Relaxed structures from a DFT study of Ti on Mo's site in free-standing monolayer 2H-MoSe2

They can include metastable forms and reference structures, such as a clean host or a free molecule. Learned potentials proposed many of the starting structures, and made any amorphous part.

A slab (Mo35Se72Ti, charge +2, net moment 2 μB), relaxed in r2SCAN+rVV10:
108
Lattice="19.822 0 0 -9.911 17.1663 0 0 0 19" pbc="T T F"
Se 6.616 1.908 7.841
Se 9.911 1.907 7.837
Se 13.212 1.911 7.841
Se -1.657 4.806 7.825
Se 1.661 4.802 7.825
Se 4.96 4.769 7.839
Se 8.262 4.77 7.841
Se 11.565 4.768 7.842
Se 14.862 4.768 7.84
Se -3.304 7.634 7.84
Se 0 7.637 7.841
Se 3.308 7.637 7.84
Se 6.612 7.627 7.838
Se 9.91 7.626 7.841
Se 13.214 7.63 7.837
Se -4.952 10.482 7.84
Se -1.649 10.493 7.837
Se 1.653 10.49 7.838
Se 4.952 10.483 7.84
Se 8.26 10.486 7.839
Se 11.566 10.483 7.841
Se -6.58 13.33 7.826
Se -3.293 13.345 7.843
Se 0 13.347 7.837
Se 3.296 13.348 7.841
Se 6.584 13.327 7.826
Se -4.923 16.2 7.827
Se -1.644 16.213 7.84
Se 1.647 16.211 7.84
Se 4.92 16.198 7.824
Se -0.001 1.943 7.859
Se 3.304 1.907 7.851
Se 16.528 1.902 7.85
Se 9.912 13.351 7.851
Se -8.225 16.193 7.856
Se 8.227 16.196 7.86
Mo 9.914 0.003 9.501
Mo 13.209 0.001 9.5
Mo -1.663 2.936 9.5
Mo 1.665 2.929 9.5
Mo 4.963 2.862 9.501
Mo 8.266 2.862 9.501
Mo 11.558 2.857 9.5
Mo 14.871 2.859 9.5
Mo 0.003 5.725 9.5
Mo 3.309 5.73 9.5
Mo 6.606 5.722 9.501
Mo 9.914 5.72 9.501
Mo 13.216 5.728 9.5
Mo 16.514 5.726 9.5
Mo -1.652 8.591 9.5
Mo 1.653 8.587 9.5
Mo 4.962 8.579 9.5
Mo 8.259 8.584 9.5
Mo 11.564 8.577 9.5
Mo 14.865 8.578 9.5
Mo -6.602 11.44 9.501
Mo -3.3 11.437 9.501
Mo 0.003 11.442 9.5
Mo 3.301 11.442 9.5
Mo 6.603 11.436 9.5
Mo 9.913 11.436 9.5
Mo -8.207 14.26 9.5
Mo -4.949 14.301 9.501
Mo -1.643 14.306 9.501
Mo 1.644 14.302 9.5
Mo 4.954 14.3 9.5
Mo 8.208 14.26 9.5
Mo -6.542 17.144 9.501
Mo 6.536 17.139 9.5
Ti -9.904 17.162 9.499
Mo -3.298 17.164 9.501
Se -0.001 1.943 11.14
Se 3.303 1.908 11.15
Se 16.528 1.902 11.149
Se -8.225 16.193 11.145
Se 8.229 16.196 11.139
Se 6.616 1.908 11.161
Se 9.911 1.907 11.164
Se 13.212 1.911 11.16
Se -1.657 4.805 11.176
Se 1.661 4.801 11.175
Se 4.959 4.769 11.162
Se 8.262 4.77 11.16
Se 11.565 4.767 11.159
Se 14.862 4.768 11.161
Se -3.304 7.634 11.161
Se 0 7.637 11.159
Se 3.308 7.636 11.161
Se 6.612 7.627 11.163
Se 9.91 7.626 11.16
Se 13.214 7.63 11.164
Se -4.952 10.482 11.161
Se -1.648 10.493 11.164
Se 1.654 10.49 11.163
Se 4.952 10.483 11.161
Se 8.259 10.486 11.162
Se 11.566 10.483 11.16
Se -6.58 13.33 11.175
Se -3.293 13.345 11.159
Se 0 13.347 11.164
Se 3.297 13.348 11.159
Se 6.584 13.328 11.174
Se 9.911 13.351 11.15
Se -4.923 16.2 11.175
Se -1.644 16.213 11.161
Se 1.647 16.211 11.16
Se 4.921 16.198 11.176

A slab (Mo35Se72Ti, charge +2), relaxed in r2SCAN+rVV10:
108
Lattice="19.822 0 0 -9.911 17.1663 0 0 0 19" pbc="T T F"
Se 3.292 1.902 7.85
Se 6.611 1.914 7.84
Se 9.911 1.909 7.834
Se 13.21 1.913 7.839
Se 16.531 1.902 7.848
Se -1.662 4.82 7.823
Se 1.663 4.82 7.824
Se 4.96 4.768 7.842
Se 8.259 4.77 7.843
Se 11.562 4.77 7.842
Se 14.862 4.768 7.84
Se -3.308 7.641 7.839
Se 0.001 7.645 7.841
Se 3.308 7.64 7.841
Se 6.612 7.63 7.841
Se 9.911 7.624 7.836
Se 13.21 7.63 7.839
Se -4.949 10.482 7.833
Se -1.652 10.494 7.839
Se 1.652 10.494 7.839
Se 4.949 10.481 7.834
Se 8.254 10.48 7.843
Se 11.567 10.481 7.843
Se -3.293 13.344 7.838
Se 0 13.348 7.836
Se 3.292 13.343 7.838
Se 9.911 13.331 7.831
Se -4.914 16.194 7.83
Se -1.645 16.213 7.843
Se 1.645 16.213 7.842
Se 4.914 16.194 7.829
Se 0.001 1.952 7.891
Se -6.601 13.332 7.851
Se 6.6 13.332 7.851
Se -8.219 16.199 7.855
Se 8.219 16.199 7.856
Mo 6.613 0.009 9.501
Mo 9.911 0.009 9.5
Mo 13.209 0.009 9.499
Mo 4.948 2.854 9.501
Mo 8.266 2.859 9.501
Mo 11.556 2.859 9.5
Mo 14.873 2.854 9.499
Mo -1.669 2.955 9.499
Mo 1.669 2.956 9.5
Mo 0 5.733 9.5
Mo 3.313 5.732 9.501
Mo 6.605 5.726 9.502
Mo 9.911 5.723 9.501
Mo 13.217 5.725 9.5
Mo 16.509 5.733 9.499
Mo -1.653 8.592 9.5
Mo 1.653 8.592 9.501
Mo 4.958 8.583 9.502
Mo 8.266 8.575 9.502
Mo 11.556 8.576 9.501
Mo 14.863 8.584 9.5
Mo -6.591 11.422 9.501
Mo -3.305 11.44 9.5
Mo 0 11.445 9.5
Mo 3.305 11.44 9.501
Mo 6.592 11.422 9.501
Mo 9.91 11.435 9.501
Mo -4.939 14.298 9.5
Mo -1.643 14.3 9.5
Mo 1.644 14.301 9.5
Mo 4.938 14.297 9.5
Mo 8.272 14.279 9.5
Mo 11.549 14.279 9.5
Mo -6.535 17.137 9.5
Mo 6.537 17.137 9.499
Ti 9.914 17.091 9.5
Se 16.531 1.902 11.15
Se 0 1.952 11.108
Se -8.219 16.2 11.145
Se 8.219 16.2 11.144
Se 3.291 1.901 11.151
Se 6.611 1.913 11.161
Se 9.912 1.909 11.167
Se 13.211 1.913 11.16
Se -1.663 4.82 11.176
Se 1.661 4.82 11.177
Se 4.96 4.768 11.161
Se 8.26 4.77 11.16
Se 11.563 4.77 11.159
Se 14.862 4.768 11.158
Se -3.308 7.64 11.16
Se 0 7.645 11.159
Se 3.307 7.64 11.162
Se 6.612 7.63 11.163
Se 9.912 7.623 11.166
Se 13.211 7.629 11.161
Se -4.948 10.482 11.167
Se -1.652 10.494 11.162
Se 1.652 10.495 11.162
Se 4.948 10.482 11.169
Se 8.254 10.481 11.16
Se 11.567 10.481 11.159
Se -6.601 13.332 11.15
Se -3.293 13.344 11.162
Se 0 13.348 11.165
Se 3.292 13.344 11.163
Se 6.6 13.333 11.15
Se 9.911 13.332 11.171
Se -4.914 16.194 11.171
Se -1.645 16.213 11.158
Se 1.645 16.214 11.157
Se 4.915 16.195 11.17

A slab (Mo35Se72Ti, net moment 2 μB), relaxed in r2SCAN+rVV10:
108
Lattice="19.822 0 0 -9.911 17.1663 0 0 0 19" pbc="T T F"
Se 3.314 1.912 7.834
Se 6.613 1.907 7.844
Se 9.911 1.908 7.842
Se 13.214 1.908 7.843
Se -1.653 4.803 7.83
Se 1.661 4.779 7.846
Se 4.959 4.773 7.844
Se 8.262 4.769 7.841
Se 11.563 4.768 7.843
Se 14.866 4.771 7.841
Se -3.304 7.636 7.843
Se 0.003 7.638 7.841
Se 3.305 7.635 7.839
Se 6.609 7.628 7.842
Se 9.912 7.629 7.844
Se 13.215 7.629 7.841
Se -4.95 10.486 7.843
Se -1.649 10.492 7.84
Se 1.65 10.49 7.841
Se 4.95 10.483 7.841
Se 8.26 10.489 7.843
Se 11.565 10.488 7.841
Se -6.578 13.332 7.83
Se -3.294 13.349 7.842
Se -0.001 13.349 7.84
Se 3.294 13.345 7.843
Se 6.578 13.328 7.826
Se -4.941 16.213 7.845
Se -1.646 16.211 7.839
Se 1.643 16.211 7.841
Se 4.921 16.198 7.826
Se -0.003 1.938 7.851
Se 16.527 1.904 7.857
Se 9.913 13.361 7.858
Se -8.234 16.194 7.851
Se 8.232 16.196 7.872
Ti 0.037 0.02 9.5
Mo 3.33 0.02 9.5
Mo 9.91 0 9.5
Mo -1.649 2.927 9.5
Mo 1.683 2.872 9.5
Mo 4.959 2.863 9.5
Mo 8.263 2.864 9.5
Mo 11.562 2.859 9.5
Mo 14.865 2.865 9.5
Mo -3.306 5.729 9.5
Mo -0.002 5.735 9.5
Mo 3.309 5.737 9.5
Mo 6.612 5.723 9.5
Mo 9.912 5.722 9.5
Mo 13.216 5.724 9.5
Mo -4.956 8.582 9.5
Mo -1.649 8.589 9.5
Mo 1.655 8.587 9.5
Mo 4.955 8.581 9.5
Mo 8.258 8.583 9.5
Mo 11.566 8.583 9.5
Mo -6.602 11.438 9.5
Mo -3.297 11.442 9.5
Mo 0.001 11.444 9.5
Mo 3.3 11.439 9.5
Mo 6.599 11.437 9.5
Mo 9.914 11.441 9.5
Mo -8.199 14.273 9.5
Mo -4.945 14.296 9.5
Mo -1.646 14.306 9.5
Mo 1.646 14.304 9.5
Mo 4.947 14.299 9.5
Mo 8.197 14.257 9.5
Mo 6.535 17.138 9.5
Mo -3.287 17.162 9.5
Mo 3.294 17.162 9.5
Se -0.003 1.939 11.149
Se 16.526 1.904 11.143
Se 9.912 13.361 11.142
Se -8.233 16.193 11.149
Se 8.232 16.196 11.129
Se 3.314 1.913 11.166
Se 6.613 1.907 11.156
Se 9.911 1.908 11.158
Se 13.214 1.908 11.156
Se -1.654 4.803 11.17
Se 1.66 4.78 11.155
Se 4.959 4.773 11.156
Se 8.262 4.769 11.159
Se 11.563 4.768 11.156
Se 14.866 4.771 11.159
Se -3.304 7.636 11.157
Se 0.003 7.638 11.158
Se 3.305 7.635 11.161
Se 6.609 7.628 11.158
Se 9.912 7.629 11.156
Se 13.215 7.629 11.159
Se -4.95 10.486 11.157
Se -1.649 10.492 11.16
Se 1.65 10.49 11.159
Se 4.95 10.483 11.158
Se 8.26 10.489 11.157
Se 11.565 10.488 11.159
Se -6.577 13.332 11.171
Se -3.294 13.349 11.158
Se 0 13.349 11.159
Se 3.294 13.345 11.156
Se 6.577 13.328 11.174
Se -4.941 16.213 11.155
Se -1.646 16.211 11.161
Se 1.643 16.211 11.158
Se 4.921 16.198 11.173

A slab (Mo35Se72Ti), relaxed in r2SCAN+rVV10:
108
Lattice="19.822 0 0 -9.911 17.1663 0 0 0 19" pbc="T T F"
Se 3.321 1.913 7.832
Se 6.616 1.908 7.843
Se 9.914 1.907 7.841
Se 13.223 1.906 7.842
Se -1.65 4.813 7.823
Se 1.665 4.785 7.844
Se 4.96 4.775 7.844
Se 8.264 4.769 7.841
Se 11.568 4.765 7.845
Se 14.871 4.762 7.842
Se -3.305 7.636 7.845
Se 0.003 7.641 7.841
Se 3.306 7.639 7.836
Se 6.609 7.629 7.844
Se 9.913 7.625 7.841
Se 13.217 7.627 7.841
Se -4.954 10.491 7.84
Se -1.653 10.495 7.84
Se 1.649 10.492 7.842
Se 4.948 10.484 7.836
Se 8.256 10.483 7.844
Se 11.566 10.482 7.843
Se 3.295 13.343 7.841
Se 6.599 13.332 7.844
Se 9.914 13.334 7.833
Se -6.613 13.35 7.849
Se -3.305 13.352 7.842
Se -0.005 13.35 7.84
Se -8.252 16.208 7.806
Se -4.957 16.218 7.849
Se -1.651 16.211 7.84
Se 1.646 16.21 7.845
Se 4.918 16.188 7.824
Se 0.007 1.937 7.872
Se 16.551 1.888 7.866
Se 8.236 16.191 7.872
Mo 3.307 0.03 9.5
Mo 6.616 0 9.5
Mo 9.908 0.001 9.5
Mo 13.214 -0.001 9.5
Mo -1.629 2.949 9.5
Mo 1.692 2.878 9.5
Mo 4.963 2.863 9.5
Mo 8.267 2.864 9.5
Mo 11.569 2.854 9.5
Mo 14.877 2.855 9.5
Mo -3.303 5.723 9.5
Mo -0.002 5.737 9.5
Mo 3.312 5.744 9.5
Mo 6.614 5.722 9.5
Mo 9.914 5.72 9.5
Mo 13.224 5.72 9.5
Mo -4.958 8.585 9.5
Mo -1.649 8.592 9.5
Mo 1.655 8.587 9.5
Mo 4.952 8.585 9.5
Mo 8.263 8.578 9.5
Mo 11.564 8.575 9.5
Mo -6.603 11.436 9.5
Mo -3.304 11.444 9.5
Mo -0.003 11.446 9.5
Mo 3.302 11.439 9.5
Mo 6.592 11.426 9.5
Mo 9.913 11.436 9.5
Mo -4.954 14.304 9.5
Mo -1.652 14.305 9.5
Mo 1.645 14.299 9.5
Mo 4.941 14.299 9.5
Mo 8.265 14.262 9.5
Mo 11.538 14.287 9.5
Ti -9.815 17.11 9.5
Mo 6.543 17.102 9.5
Se 0.007 1.938 11.128
Se 16.551 1.888 11.134
Se 8.236 16.191 11.128
Se 3.321 1.913 11.167
Se 6.616 1.908 11.156
Se 9.914 1.907 11.158
Se 13.223 1.906 11.158
Se -1.65 4.813 11.177
Se 1.665 4.786 11.156
Se 4.96 4.775 11.155
Se 8.264 4.769 11.159
Se 11.568 4.766 11.155
Se 14.871 4.762 11.158
Se -3.305 7.636 11.155
Se 0.003 7.641 11.159
Se 3.306 7.639 11.163
Se 6.609 7.628 11.156
Se 9.913 7.625 11.159
Se 13.217 7.627 11.158
Se -4.954 10.491 11.159
Se -1.653 10.495 11.159
Se 1.649 10.492 11.157
Se 4.948 10.484 11.163
Se 8.256 10.483 11.156
Se 11.566 10.482 11.157
Se 3.295 13.343 11.159
Se 6.599 13.331 11.156
Se 9.914 13.333 11.168
Se -6.613 13.35 11.15
Se -3.305 13.352 11.158
Se -0.005 13.35 11.159
Se -8.251 16.208 11.194
Se -4.957 16.218 11.15
Se -1.652 16.211 11.159
Se 1.645 16.21 11.155
Se 4.918 16.188 11.177

A slab (Mo35Se72Ti, charge +1, net moment 3 μB), relaxed in r2SCAN+rVV10:
108
Lattice="19.822 0 0 -9.911 17.1663 0 0 0 19" pbc="T T F"
Se 6.612 1.909 7.842
Se 9.91 1.909 7.839
Se 13.209 1.909 7.84
Se -1.659 4.802 7.827
Se 1.658 4.802 7.828
Se 4.96 4.771 7.842
Se 8.26 4.769 7.843
Se 11.561 4.769 7.842
Se 14.862 4.771 7.841
Se -3.307 7.635 7.841
Se 0 7.638 7.844
Se 3.307 7.635 7.842
Se 6.609 7.627 7.84
Se 9.911 7.627 7.842
Se 13.212 7.628 7.839
Se -4.952 10.483 7.841
Se -1.65 10.491 7.839
Se 1.65 10.49 7.839
Se 4.951 10.483 7.841
Se 8.259 10.484 7.841
Se 11.563 10.484 7.842
Se -6.581 13.328 7.827
Se -3.296 13.346 7.844
Se 0 13.349 7.839
Se 3.296 13.346 7.843
Se 6.581 13.328 7.827
Se -4.922 16.201 7.828
Se -1.645 16.212 7.841
Se 1.644 16.212 7.84
Se 4.923 16.201 7.826
Se 0.001 1.943 7.859
Se 3.302 1.905 7.854
Se 16.52 1.906 7.851
Se 9.912 13.353 7.852
Se -8.226 16.193 7.859
Se 8.227 16.194 7.859
Ti 0.001 -0.001 9.499
Mo 6.615 -0.001 9.501
Mo 9.911 0.004 9.5
Mo 13.206 -0.001 9.499
Mo -1.665 2.928 9.499
Mo 1.665 2.929 9.501
Mo 4.961 2.863 9.501
Mo 8.263 2.86 9.501
Mo 11.559 2.86 9.5
Mo 14.862 2.863 9.499
Mo -3.308 5.729 9.5
Mo 0 5.727 9.501
Mo 3.307 5.729 9.501
Mo 6.608 5.725 9.501
Mo 9.911 5.721 9.501
Mo 13.213 5.725 9.5
Mo -1.654 8.588 9.5
Mo 1.654 8.588 9.501
Mo 4.959 8.58 9.501
Mo 8.257 8.58 9.501
Mo 11.565 8.579 9.5
Mo 14.862 8.58 9.5
Mo -6.603 11.437 9.5
Mo -3.3 11.438 9.5
Mo 0 11.443 9.5
Mo 3.3 11.439 9.5
Mo 6.602 11.436 9.5
Mo 9.911 11.438 9.5
Mo -8.206 14.258 9.5
Mo -4.951 14.302 9.501
Mo -1.645 14.304 9.5
Mo 1.646 14.304 9.499
Mo 4.951 14.302 9.499
Mo 8.207 14.259 9.499
Mo -6.541 17.142 9.501
Mo 6.541 17.143 9.499
Se -0.001 1.943 11.14
Se 3.301 1.905 11.148
Se 16.52 1.905 11.147
Se 9.911 13.353 11.148
Se -8.227 16.193 11.141
Se 8.228 16.193 11.14
Se 6.613 1.909 11.16
Se 9.911 1.909 11.161
Se 13.21 1.909 11.158
Se -1.659 4.801 11.172
Se 1.658 4.802 11.173
Se 4.96 4.771 11.16
Se 8.261 4.768 11.159
Se 11.561 4.768 11.158
Se 14.862 4.771 11.159
Se -3.308 7.635 11.159
Se 0 7.638 11.158
Se 3.307 7.635 11.16
Se 6.609 7.628 11.162
Se 9.911 7.627 11.159
Se 13.212 7.628 11.161
Se -4.952 10.483 11.159
Se -1.65 10.491 11.161
Se 1.65 10.491 11.161
Se 4.952 10.484 11.159
Se 8.258 10.485 11.159
Se 11.563 10.484 11.159
Se -6.581 13.327 11.173
Se -3.295 13.346 11.157
Se 0 13.349 11.161
Se 3.296 13.347 11.156
Se 6.581 13.329 11.172
Se -4.923 16.201 11.174
Se -1.644 16.212 11.159
Se 1.645 16.212 11.158
Se 4.923 16.201 11.172

A slab (Mo35Se72Ti, charge +1, net moment 1 μB), relaxed in r2SCAN+rVV10:
108
Lattice="19.822 0 0 -9.911 17.1663 0 0 0 19" pbc="T T F"
Se 6.613 1.91 7.842
Se 9.912 1.909 7.838
Se 13.21 1.909 7.84
Se 16.521 1.906 7.85
Se -1.658 4.803 7.828
Se 1.66 4.804 7.827
Se 4.961 4.771 7.842
Se 8.261 4.769 7.842
Se 11.562 4.769 7.841
Se 14.863 4.771 7.841
Se -3.306 7.636 7.84
Se 0.001 7.639 7.842
Se 3.308 7.636 7.841
Se 6.61 7.628 7.839
Se 9.912 7.627 7.841
Se 13.213 7.628 7.838
Se -4.95 10.483 7.84
Se -1.649 10.491 7.838
Se 1.651 10.491 7.839
Se 4.952 10.483 7.84
Se 8.259 10.484 7.84
Se 11.564 10.484 7.841
Se -6.579 13.327 7.828
Se -3.294 13.346 7.843
Se 0.001 13.349 7.838
Se 3.296 13.346 7.841
Se 6.582 13.327 7.827
Se -4.92 16.201 7.828
Se -1.643 16.212 7.84
Se 1.645 16.212 7.84
Se 4.923 16.201 7.827
Se 0.003 1.943 7.861
Se 3.304 1.905 7.853
Se 9.914 13.353 7.851
Se -8.224 16.192 7.861
Se 8.229 16.194 7.861
Mo 6.618 -0.001 9.5
Mo 9.912 0.004 9.499
Mo 13.206 -0.001 9.499
Mo -1.667 2.929 9.499
Mo 1.667 2.932 9.5
Mo 4.961 2.864 9.501
Mo 8.264 2.86 9.5
Mo 11.561 2.86 9.499
Mo 14.864 2.862 9.499
Mo -3.307 5.73 9.499
Mo 0.001 5.729 9.5
Mo 3.309 5.73 9.5
Mo 6.61 5.725 9.5
Mo 9.911 5.722 9.5
Mo 13.214 5.725 9.499
Mo -1.653 8.588 9.5
Mo 1.655 8.589 9.5
Mo 4.959 8.581 9.5
Mo 8.258 8.58 9.5
Mo 11.566 8.579 9.5
Mo 14.863 8.581 9.499
Mo -6.601 11.436 9.5
Mo -3.299 11.438 9.499
Mo 0.001 11.444 9.499
Mo 3.301 11.439 9.499
Mo 6.603 11.435 9.499
Mo 9.911 11.439 9.499
Mo -8.205 14.256 9.5
Mo -4.949 14.302 9.5
Mo -1.644 14.304 9.5
Mo 1.647 14.304 9.499
Mo 4.95 14.301 9.498
Mo 8.208 14.258 9.499
Mo -6.538 17.143 9.5
Mo 6.542 17.146 9.499
Ti -9.907 17.164 9.499
Se 0.002 1.943 11.137
Se 3.303 1.905 11.148
Se 16.521 1.906 11.148
Se 9.913 13.353 11.148
Se -8.224 16.192 11.139
Se 8.23 16.193 11.137
Se 6.614 1.91 11.159
Se 9.913 1.909 11.161
Se 13.21 1.909 11.158
Se -1.658 4.802 11.171
Se 1.659 4.804 11.173
Se 4.961 4.772 11.16
Se 8.262 4.769 11.158
Se 11.562 4.769 11.157
Se 14.863 4.771 11.158
Se -3.307 7.636 11.159
Se 0.001 7.64 11.157
Se 3.308 7.636 11.159
Se 6.61 7.628 11.161
Se 9.912 7.627 11.158
Se 13.213 7.628 11.161
Se -4.95 10.483 11.159
Se -1.649 10.491 11.16
Se 1.651 10.491 11.16
Se 4.952 10.484 11.159
Se 8.259 10.484 11.159
Se 11.564 10.484 11.158
Se -6.579 13.327 11.172
Se -3.293 13.346 11.156
Se 0.002 13.349 11.16
Se 3.296 13.346 11.156
Se 6.582 13.328 11.171
Se -4.92 16.201 11.173
Se -1.642 16.211 11.159
Se 1.645 16.212 11.158
Se 4.923 16.201 11.17

A slab (Mo35Se72Ti, charge +1, net moment 3 μB), relaxed in HSE06:
108
Lattice="19.6876 0 0 -9.8438 17.05 0 0 0 19" pbc="T T F"
Se 6.57 1.896 7.848
Se 9.844 1.896 7.846
Se 13.119 1.896 7.848
Se 4.928 4.741 7.848
Se 8.205 4.737 7.849
Se 11.483 4.737 7.849
Se 14.761 4.74 7.848
Se -1.647 4.774 7.83
Se 1.648 4.775 7.83
Se -3.285 7.585 7.848
Se 3.286 7.585 7.848
Se 6.565 7.576 7.846
Se 9.844 7.575 7.849
Se 13.124 7.576 7.846
Se -4.917 10.412 7.848
Se -1.638 10.42 7.846
Se 1.639 10.42 7.846
Se 4.918 10.412 7.848
Se 8.202 10.412 7.848
Se 11.487 10.412 7.848
Se -6.532 13.236 7.83
Se 6.532 13.235 7.83
Se 0 13.259 7.846
Se -4.885 16.089 7.83
Se -1.632 16.102 7.848
Se 1.633 16.102 7.848
Se 4.885 16.089 7.83
Se 0.001 1.937 7.866
Se 3.283 1.895 7.863
Se 16.406 1.895 7.864
Se 0 7.588 7.85
Se -3.272 13.256 7.851
Se 3.272 13.255 7.851
Se 9.844 13.26 7.863
Se -8.166 16.081 7.866
Se 8.166 16.081 7.867
Ti 0.001 -0.001 9.499
Mo 9.844 0.005 9.5
Mo 4.933 2.847 9.5
Mo 8.208 2.841 9.5
Mo 11.481 2.84 9.5
Mo 14.756 2.847 9.5
Mo -1.655 2.923 9.5
Mo 1.657 2.923 9.499
Mo -3.283 5.691 9.5
Mo 0 5.69 9.5
Mo 3.284 5.691 9.5
Mo 6.564 5.687 9.5
Mo 9.844 5.683 9.5
Mo 13.125 5.687 9.5
Mo -1.643 8.531 9.5
Mo 1.644 8.531 9.5
Mo 4.927 8.522 9.5
Mo 8.201 8.522 9.5
Mo 11.488 8.522 9.5
Mo 14.762 8.522 9.5
Mo -6.556 11.36 9.5
Mo -3.277 11.361 9.5
Mo 0 11.366 9.5
Mo 3.278 11.361 9.5
Mo 6.557 11.36 9.5
Mo 9.844 11.355 9.5
Mo -8.14 14.154 9.5
Mo -4.916 14.205 9.5
Mo -1.634 14.208 9.5
Mo 1.634 14.207 9.5
Mo 4.917 14.205 9.5
Mo 8.14 14.153 9.5
Mo -6.484 17.022 9.5
Mo -3.273 17.048 9.5
Mo 3.273 17.047 9.501
Mo 6.484 17.022 9.5
Se 0.001 1.936 11.132
Se 3.283 1.895 11.136
Se 16.407 1.894 11.137
Se 0 7.588 11.149
Se -3.272 13.255 11.15
Se 3.272 13.255 11.149
Se 9.844 13.26 11.137
Se -8.167 16.082 11.133
Se 8.167 16.081 11.132
Se 6.57 1.896 11.152
Se 9.844 1.897 11.155
Se 13.119 1.896 11.152
Se 4.927 4.741 11.152
Se 8.206 4.737 11.151
Se 11.483 4.737 11.151
Se 14.761 4.741 11.152
Se -1.647 4.774 11.17
Se 1.648 4.774 11.169
Se -3.285 7.585 11.152
Se 3.286 7.585 11.152
Se 6.565 7.576 11.154
Se 9.844 7.576 11.151
Se 13.124 7.576 11.154
Se -4.917 10.412 11.152
Se -1.638 10.42 11.154
Se 1.639 10.42 11.154
Se 4.918 10.412 11.152
Se 8.202 10.412 11.152
Se 11.487 10.412 11.152
Se -6.532 13.236 11.17
Se 6.533 13.236 11.17
Se 0 13.259 11.154
Se -4.885 16.089 11.17
Se -1.632 16.102 11.152
Se 1.633 16.102 11.152
Se 4.886 16.089 11.17

A slab (Mo35Se72Ti, charge +1, net moment 1 μB), relaxed in HSE06:
108
Lattice="19.6876 0 0 -9.8438 17.05 0 0 0 19" pbc="T T F"
Se 6.57 1.896 7.848
Se 9.845 1.897 7.846
Se 13.119 1.896 7.849
Se 4.927 4.741 7.847
Se 8.205 4.737 7.849
Se 11.483 4.737 7.849
Se 14.761 4.74 7.849
Se -1.647 4.775 7.832
Se 1.648 4.776 7.831
Se -3.285 7.585 7.848
Se 3.286 7.585 7.848
Se 6.565 7.576 7.846
Se 9.844 7.575 7.849
Se 13.123 7.576 7.846
Se -4.917 10.412 7.848
Se -1.638 10.42 7.846
Se 1.639 10.421 7.846
Se 4.918 10.412 7.848
Se 8.202 10.412 7.848
Se 11.486 10.412 7.849
Se -6.531 13.235 7.831
Se 6.532 13.235 7.831
Se 0.001 13.259 7.847
Se -4.883 16.088 7.83
Se -1.631 16.102 7.848
Se 1.632 16.102 7.848
Se 4.885 16.089 7.833
Se 0.002 1.935 7.869
Se 3.283 1.893 7.862
Se 16.406 1.895 7.862
Se 0 7.589 7.85
Se -3.271 13.255 7.851
Se 3.272 13.255 7.851
Se 9.846 13.26 7.863
Se -8.164 16.08 7.868
Se 8.168 16.081 7.869
Mo 9.844 0.005 9.5
Mo 4.931 2.847 9.5
Mo 8.208 2.841 9.5
Mo 11.481 2.841 9.501
Mo 14.759 2.846 9.501
Mo -1.658 2.921 9.5
Mo 1.657 2.923 9.499
Mo -3.284 5.693 9.5
Mo 0.001 5.691 9.5
Mo 3.285 5.692 9.5
Mo 6.564 5.686 9.5
Mo 9.844 5.683 9.5
Mo 13.124 5.686 9.5
Mo -1.643 8.531 9.5
Mo 1.644 8.531 9.5
Mo 4.926 8.523 9.5
Mo 8.201 8.522 9.5
Mo 11.487 8.521 9.5
Mo 14.762 8.522 9.5
Mo -6.555 11.36 9.5
Mo -3.277 11.36 9.5
Mo 0 11.366 9.5
Mo 3.278 11.361 9.5
Mo 6.557 11.359 9.5
Mo 9.843 11.356 9.5
Mo -8.14 14.151 9.5
Mo -4.916 14.205 9.5
Mo -1.633 14.208 9.5
Mo 1.635 14.207 9.501
Mo 4.916 14.204 9.501
Mo 8.142 14.154 9.5
Ti -9.84 17.048 9.5
Mo -6.481 17.023 9.5
Mo -3.272 17.047 9.5
Mo 3.271 17.048 9.501
Mo 6.485 17.026 9.501
Se 0.002 1.935 11.131
Se 3.283 1.893 11.137
Se 16.406 1.895 11.139
Se 0.001 7.589 11.15
Se -3.271 13.255 11.15
Se 9.846 13.26 11.138
Se -8.164 16.081 11.131
Se 8.169 16.081 11.131
Se 6.569 1.897 11.151
Se 9.844 1.897 11.155
Se 13.119 1.896 11.153
Se 4.927 4.741 11.152
Se 8.205 4.737 11.151
Se 11.483 4.737 11.151
Se 14.761 4.741 11.152
Se -1.647 4.775 11.168
Se 1.648 4.775 11.169
Se -3.285 7.585 11.152
Se 3.286 7.585 11.152
Se 6.565 7.576 11.154
Se 9.844 7.575 11.151
Se 13.123 7.576 11.155
Se -4.917 10.412 11.152
Se -1.638 10.42 11.154
Se 1.639 10.42 11.154
Se 4.918 10.412 11.152
Se 8.201 10.412 11.153
Se 11.486 10.412 11.152
Se -6.531 13.235 11.17
Se 6.533 13.235 11.17
Se 0 13.259 11.154
Se 3.272 13.255 11.15
Se -4.884 16.089 11.17
Se -1.632 16.102 11.152
Se 1.632 16.102 11.153
Se 4.885 16.089 11.169
